Relaxed structures from a DFT study of the 180° domain wall on (10-10) in R3c LiNbO3

They can include metastable forms and reference structures, such as a clean host or a free molecule. Learned potentials proposed many of the starting structures, and made any amorphous part.

The unit cell (LiNbO3), relaxed in r2SCAN+rVV10:
{"group": "R3c", "cell": {"a": 5.168, "c": 13.757}, "sites": [["Li", "6a", 0, 0, 0.2989], ["Nb", "6a", 0, 0, 0.0179], ["O", "18b", 0.0461, 0.3435, 0.5811]]}

The unit cell (LiNbO3), relaxed in LDA:
{"group": "R3c", "cell": {"a": 5.119, "c": 13.604}, "sites": [["Li", "6a", 0, 0, 0.2987], ["Nb", "6a", 0, 0, 0.0163], ["O", "18b", 0.0461, 0.3449, 0.5817]]}

The unit cell (LiNbO3), relaxed in HSE06:
{"group": "R3c", "cell": {"a": 5.183, "c": 13.769}, "sites": [["Li", "6a", 0, 0, 0.2991], ["Nb", "6a", 0, 0, 0.0181], ["O", "18b", 0.0514, 0.342, 0.5809]]}

The unit cell (LiNbO3), relaxed in r2SCAN:
{"group": "R3c", "cell": {"a": 5.189, "c": 13.806}, "sites": [["Li", "6a", 0, 0, 0.299], ["Nb", "6a", 0, 0, 0.018], ["O", "18b", 0.0482, 0.3427, 0.581]]}

The unit cell (LiNbO3), relaxed in PBEsol:
{"group": "R3c", "cell": {"a": 5.184, "c": 13.745}, "sites": [["Li", "6a", 0, 0, 0.2986], ["Nb", "6a", 0, 0, 0.0172], ["O", "18b", 0.05, 0.3433, 0.5814]]}
